Relaxed surfaces of MoLi2O4 (R-3)

Miller indices refer to the conventional cell with roughly a = 14.4 Å, c = 9.6 Å. A slab's termination, or an adsorbate's site, needn't be the most stable one. Unless it was free, the lattice is the bulk crystal's, which may come from another functional.

A (21-31) slab (36 Li, 18 Mo and 72 O atoms), relaxed in r2SCAN:
126
Lattice="8.8524 0 0 -0.7132 15.1496 0 0 0 26.9111" pbc="T T F"
O 1.329 6.245 7.499
Li -0.266 9.307 7.737
O 7.191 10.549 7.733
O 2.016 0.595 7.836
O 4.114 15.138 7.767
Li 1.398 2.321 7.944
Li 3.02 6.879 7.932
O 7.622 5.174 8.036
Li 5.584 14.04 7.981
O 4.309 5.548 8.105
O 1.37 10.232 8.323
O 7.25 14.828 8.303
Li 0.988 12.154 8.55
Li 7.149 3.504 8.679
Mo 0.036 6.191 8.675
Mo 2.65 15.034 8.713
O 2.534 3.446 8.89
O 8.327 7.877 8.94
O 2.361 13.296 9.045
O 5.463 12.458 9.05
O 8.671 2.348 9.172
Mo 6.841 11.349 9.245
Mo 4.043 4.299 9.281
O 5.427 3.176 9.354
O 2.669 7.897 9.536
Mo 8.309 0.646 9.698
O -0.537 12.243 9.651
Mo 2.045 9.535 9.815
Li 3.789 12.405 10.051
O 3.637 0.757 10.237
Li 1.096 3.58 10.213
O 0.565 5.439 10.209
O 3.377 10.531 10.402
O 6.53 10.121 10.49
O 0.063 15.093 10.645
O 6.859 0.615 10.711
Li 5.242 1.715 10.666
Li 7.887 8.69 10.677
O 3.834 5.066 10.865
O 0.781 9.541 11.038
Li 3.239 6.871 11.141
Li -0.139 13.228 11.245
Li 4.859 9.807 11.481
Li 2.257 0.939 11.554
O 3.997 13.379 11.745
O 1.571 2.722 11.867
Li 0.24 6.129 11.999
O 7.544 7.32 11.982
O 4.716 7.891 11.983
Li 5.684 14.339 12.007
O 7.044 12.918 12.249
O 1.332 12.484 12.258
O 4.964 2.455 12.47
O 1.87 7.058 12.497
Li 4.378 4.34 12.556
Li 0.936 10.616 12.655
Mo 6.05 7.187 12.917
Mo 2.675 13.432 12.914
O 5.239 10.81 13.099
O 2.125 15.1 13.165
O 0.064 4.649 13.347
O 5.771 5.477 13.278
Mo 1.397 3.491 13.452
Mo 6.742 11.658 13.46
O 2.369 9.673 13.633
O 8.075 10.501 13.564
O 6.014 0.05 13.747
O 2.9 4.339 13.812
Mo 5.465 1.718 13.997
Mo 2.09 7.963 13.994
Li 7.203 4.533 14.257
O 6.269 8.092 14.414
Li 3.761 10.81 14.355
O 3.175 12.695 14.441
O 1.095 2.232 14.662
O 6.807 2.665 14.653
Li 2.455 0.811 14.904
O 3.423 7.259 14.928
O 0.596 7.83 14.929
Li 7.899 9.02 14.912
O 6.568 12.428 15.044
O 4.142 1.77 15.167
Li 3.28 5.343 15.43
Li 5.882 14.211 15.357
Li 8.278 1.922 15.666
Li 4.901 8.278 15.77
O 7.358 5.609 15.873
O 4.305 10.084 16.046
Li 0.252 6.46 16.234
Li 2.897 13.434 16.245
O 1.28 14.534 16.2
O 8.076 0.057 16.266
O 1.609 5.029 16.421
O 4.763 4.619 16.51
O 7.575 9.711 16.702
Li 7.043 11.569 16.698
O 4.502 14.393 16.674
Li 4.35 2.745 16.86
Mo 6.094 5.614 17.096
Mo -0.17 14.503 17.213
O 8.676 2.907 17.26
O 5.47 7.252 17.376
Mo 4.097 10.851 17.631
O 2.713 11.974 17.557
Mo 1.298 3.8 17.666
O -0.531 12.801 17.739
O 5.778 1.854 17.866
O 2.677 2.691 17.861
O -0.188 7.273 17.971
O 5.606 11.703 18.021
Mo 5.49 0.116 18.198
Mo 8.103 8.959 18.236
Li 0.991 11.646 18.232
Li 7.151 2.996 18.361
O 0.89 0.322 18.608
O 6.769 4.917 18.588
O 3.83 9.601 18.806
Li 2.555 1.109 18.931
O 0.517 9.976 18.875
Li 5.119 8.271 18.979
Li 6.741 12.828 18.967
O 4.025 0.012 19.144
O 6.123 14.555 19.075
O 0.948 4.6 19.178
Li 8.405 5.843 19.174
O 6.81 8.905 19.412

A (11-20) slab (24 Li, 12 Mo and 48 O atoms), relaxed in r2SCAN:
84
Lattice="8.8524 0 0 3.4263 8.9024 0 0 0 29.0575" pbc="T T F"
O 7.414 2.976 7.466
O 3.87 2.643 7.697
O 6.284 8.819 7.684
Mo 3.377 1.276 8.657
Li 4.482 4.047 8.719
Li 5.699 7.39 8.655
Mo 7.534 3.071 9.156
Li 8.741 6.042 9.305
O 8.875 4.197 9.568
O 4.715 0.774 9.729
O 2.047 1.783 9.735
O 5.997 3.773 9.749
O 10.232 7.162 9.682
O 7.801 1.424 9.845
O 3.154 4.908 9.815
O 7.018 6.7 9.829
O 4.218 7.618 9.844
Li 6.425 0.139 9.956
Li 0.655 0.668 10.316
Li 1.693 3.574 10.256
Mo 2.894 6.562 10.372
Li 4.479 0.886 11.625
Li 5.649 3.806 11.623
Mo 6.831 6.766 11.592
O 6.308 0.252 12.133
O 5.514 5.715 12.136
O 2.705 6.63 12.123
O 6.578 8.427 12.135
O 0.321 0.749 12.246
O 1.584 3.686 12.219
O 4.244 2.673 12.319
O 7.347 3.04 12.304
O 8.354 6.183 12.266
Mo 7.593 1.342 12.74
Li 8.715 4.348 12.772
Li 9.856 7.272 12.846
Mo 2.871 3.184 13.31
Li 1.774 0.173 13.361
Li 4.071 6.161 13.422
O 2.342 1.807 14.291
O 3.369 4.552 14.322
O 7.578 1.275 14.505
O 4.701 7.628 14.553
O 8.91 4.351 14.736
O 9.937 7.095 14.767
Li 8.207 2.741 15.636
Mo 9.408 5.718 15.748
Li 10.505 8.73 15.696
Li 2.422 1.631 16.212
Li 3.564 4.555 16.286
Mo 4.685 7.561 16.318
O 8.035 6.23 16.739
O 3.924 2.72 16.791
O 10.695 5.217 16.839
O 4.932 5.862 16.753
O 11.958 8.153 16.812
O 5.701 0.476 16.922
O 9.573 2.272 16.934
O 6.765 3.187 16.922
O 5.971 8.651 16.924
Li 6.63 5.096 17.434
Li 7.8 8.016 17.432
Mo 5.448 2.137 17.466
Mo 9.384 2.341 18.685
Li 11.624 8.234 18.742
Li 10.586 5.328 18.801
Li 5.854 8.764 19.102
O 8.06 1.285 19.214
O 5.261 2.202 19.228
O 9.124 3.995 19.243
O 4.477 7.478 19.212
O 6.281 5.129 19.309
O 10.232 7.12 19.322
O 7.564 8.128 19.329
O 2.047 1.741 19.375
O 3.404 4.706 19.49
Li 3.537 2.86 19.752
Mo 4.745 5.831 19.902
Li 7.797 4.855 20.338
Li 6.58 1.513 20.402
Mo 8.902 7.627 20.4
O 5.994 0.083 21.373
O 8.409 6.26 21.36
O 4.865 5.926 21.592

A (01-12) slab (36 Li, 18 Mo and 72 O atoms), relaxed in r2SCAN:
126
Lattice="8.8524 0 0 0 14.3096 0 0 0 28.2833" pbc="T T F"
O 5.558 6.824 7.317
Li 5.066 8.522 7.484
Li 0.09 13.902 7.681
O 8.795 1.628 7.823
O 2.744 2.452 7.962
O 8.248 12.22 8.028
O 7.281 4.679 8.085
Li 3.167 4.218 8.308
Li 7.488 2.866 8.405
Mo 6.066 5.79 8.653
O 1.742 14.151 8.733
Mo 1.459 1.589 8.762
O 1.991 9.438 8.802
O 1.636 5.045 8.961
O 4.838 9.311 9.104
O 4.675 4.846 9.235
O 5.086 0.254 9.336
Li 0.478 8.459 9.357
O 7.885 9.664 9.391
Li 5.014 12.738 9.461
Mo 8.056 11.425 9.576
O 3.445 11.763 9.651
Mo 3.327 10.002 9.766
O 6.687 6.803 9.988
O 6.9 2.315 10.133
Li 6.357 8.723 10.214
Li 2.091 13.019 10.199
O 6.561 12.035 10.299
O 1.191 2.156 10.426
Mo 1.281 5.501 10.605
O 0.559 11.843 10.644
Mo 5.542 1.299 10.654
O 1.054 7.266 10.683
O 4.183 2.347 11.091
Li 4.319 4.292 11.072
O 8.639 4.73 11.156
Li 8.364 2.841 11.263
O 3.136 9.516 11.454
O 2.629 5.051 11.67
Li 7.17 5.868 11.676
Li 2.52 1.677 11.786
O 2.782 13.999 11.794
O 6.043 0.303 12.045
Li 1.704 8.369 12.122
O 6.216 9.247 12.13
Li 6.351 12.67 12.103
O 5.726 4.769 12.382
O 0.196 9.502 12.612
Li 0.504 11.414 12.572
O 4.641 11.965 12.681
Li 4.535 10.027 12.751
O 8.176 2.407 13.181
O 7.725 7.038 13.166
Mo 7.546 8.791 13.208
Mo 3.315 13.022 13.173
O 7.733 12.162 13.401
Li 6.671 1.233 13.647
O 2.153 2.183 13.618
Li 2.484 5.51 13.564
O 2.304 7.443 13.749
O 1.97 11.999 13.696
O 5.287 2.494 14.106
Mo 5.478 4.247 14.053
Mo 0.661 2.908 14.23
O 0.852 4.66 14.177
O 3.835 14.022 14.534
Li 8.321 5.922 14.636
O 4.169 9.466 14.587
Li 3.656 1.644 14.72
O 3.986 4.972 14.665
O 7.258 9.303 14.882
O 7.267 0.117 15.117
O 6.816 4.748 15.102
Mo 2.824 8.442 15.11
Mo 7.446 12.673 15.076
Li 1.604 11.438 15.533
O 1.498 9.499 15.603
Li 5.635 10.051 15.712
O 5.944 11.962 15.671
O 0.413 2.386 15.901
O 0.096 6.851 16.238
Li 8.641 8.794 16.18
O 8.776 12.217 16.153
Li 4.435 13.095 16.161
Li 3.619 5.478 16.497
O 3.357 7.465 16.489
Li 7.821 1.287 16.607
O 3.511 2.104 16.614
O 3.004 11.948 16.829
Li 6.628 4.313 17.021
O 6.353 2.425 17.127
Li 1.821 2.863 17.211
O 1.956 4.808 17.192
Mo 0.598 5.855 17.629
O 5.581 9.621 17.64
O 5.086 14.198 17.6
Mo 4.858 1.654 17.678
O 4.949 4.999 17.857
O 8.43 9.429 17.984
O 8.091 4.84 18.15
Li 4.048 8.446 18.084
Li 8.634 12.741 18.069
O 8.305 0.352 18.295
Mo 2.812 11.462 18.518
O 2.694 9.701 18.632
Mo 6.935 10.039 18.707
Li 1.126 8.726 18.822
O 1.053 6.901 18.947
O 7.107 11.801 18.892
Li 5.661 13.006 18.926
O 1.465 2.309 19.049
O 1.301 12.153 19.179
O 4.504 2.11 19.322
Mo 4.68 5.566 19.522
O 4.149 12.026 19.481
Mo 0.074 1.364 19.63
O 4.397 7.314 19.55
Li 7.504 4.289 19.879
Li 2.972 2.936 19.975
O 7.711 2.476 20.198
O 3.395 4.703 20.322
O 6.744 9.245 20.255
O 6.197 5.527 20.46
Li 6.049 7.563 20.602
Li 1.074 12.943 20.799
O 0.581 0.331 20.966

A (3-1-21) slab (36 Li, 18 Mo and 72 O atoms), relaxed in r2SCAN:
126
Lattice="8.8524 0 0 0.7132 15.1496 0 0 0 27.28" pbc="T T F"
O 5.883 2.834 7.535
Li 7.891 13.235 7.515
O 9.074 6.989 7.57
O 0.716 12.629 7.581
O 3.56 13.052 7.61
Li 8.224 5.298 7.713
Li 2.252 5.323 8.141
O 0.775 4.172 8.413
O 4.01 4.839 8.521
Mo 2.079 13.238 8.502
O 7.466 14.627 8.624
Mo 5.515 3.907 8.813
Li 8.223 0.626 8.934
O 1.297 9.374 8.858
O 4.751 10.085 8.904
Li 4.475 11.929 8.876
O 1.775 14.946 8.943
O 6.868 5.082 8.966
Mo 0.729 7.751 9.071
O 4.103 0.384 9.192
O 2.054 6.672 9.664
Mo 6.129 14.615 9.823
Li 3.843 6.189 9.881
Li 2.421 0.714 9.972
O 8.161 2.21 9.995
Mo 0.608 3.413 10.01
O 2.384 12.281 9.99
O 5.156 7.477 10.133
O 5.622 12.925 10.06
Li 6.827 6.493 10.278
O 8.265 7.75 10.264
O 2.122 2.592 10.368
O 5.317 3.051 10.365
Mo 4.824 9.211 10.405
Li 1.805 10.457 10.394
O 3.26 9.425 11.209
O 6.008 0.19 11.336
Li 6.645 2.059 11.285
Li 3.688 3.262 11.337
O 0.379 4.64 11.263
O 6.119 9.944 11.375
Li 1.764 6.009 11.51
Li 7.851 9.09 11.604
O 3.611 5.295 11.71
Li 5.925 11.865 11.689
Li 2.893 13.043 11.726
O 3.434 14.959 11.716
O 9.236 10.486 11.772
O 6.45 5.712 12.039
O 7.451 12.576 12.626
Li 7.908 4.643 12.685
O 4.261 12.05 12.694
Mo 4.884 5.942 12.797
O 1.506 7.304 12.899
Li 2.893 8.651 12.923
O 3.773 2.238 12.986
O 7.377 2.807 12.968
Mo 8.946 11.712 13.01
O 1.423 12.886 13.055
Li 6.995 14.394 13.062
Mo 3.263 0.556 13.224
O 4.613 7.644 13.184
O 7.702 8.233 13.36
O 5.29 14.764 13.92
O 7.665 0.203 14.096
Mo 9.016 7.291 14.056
Li 5.997 8.602 14.218
O 2.716 10.111 14.225
O 4.902 5.04 14.312
O 8.506 5.609 14.294
Mo 4.046 11.284 14.27
O 1.92 0.543 14.381
Li 1.246 14.345 14.357
Mo 7.394 1.905 14.483
Li 4.371 3.204 14.595
O 8.731 10.946 14.586
O 5.541 10.421 14.654
O 5.828 2.135 15.241
O 3.756 12.511 15.508
O 8.668 2.552 15.57
O 0.706 8.038 15.564
Li 1.247 9.954 15.554
Li 7.067 11.132 15.591
Li 5.141 13.907 15.676
Li 1.663 1.838 15.77
Li 8.591 4.585 15.943
O 6.271 7.657 15.944
O 6.873 13.053 15.905
O 3.047 3.207 16.017
Li 5.634 5.788 15.995
O 0.879 13.572 16.07
O 6.962 4.796 16.915
O 1.305 5.255 16.912
Li 2.334 12.54 16.886
Mo 8.168 13.786 16.875
O 4.014 0.097 17.016
Li 5.452 1.354 17.002
O 7.123 0.37 17.147
O 7.37 10.072 17.22
Mo 2.818 4.435 17.27
O 4.117 5.637 17.285
Li 1.005 7.133 17.308
O 1.756 10.716 17.29
Li 8.436 1.658 17.399
Mo 6.862 8.382 17.457
O 1.372 1.175 17.616
O 8.176 7.463 18.088
Mo 2.697 0.096 18.209
O 5.411 2.765 18.314
Li 4.056 7.221 18.346
O 2.365 8.051 18.337
Li 8.517 11.067 18.404
O 8.241 12.912 18.376
O 2.843 13.623 18.422
Mo 6.764 3.94 18.467
O 5.526 8.37 18.656
O 8.269 3.008 18.759
Mo 2.06 9.759 18.778
O 2.651 3.675 18.867
Li 1.174 2.524 19.139
Li 4.055 2.549 19.567
O 3.204 0.858 19.71
O 6.395 5.013 19.745
O 0.579 9.945 19.67
O 3.424 10.368 19.699
Li 5.101 9.761 19.765
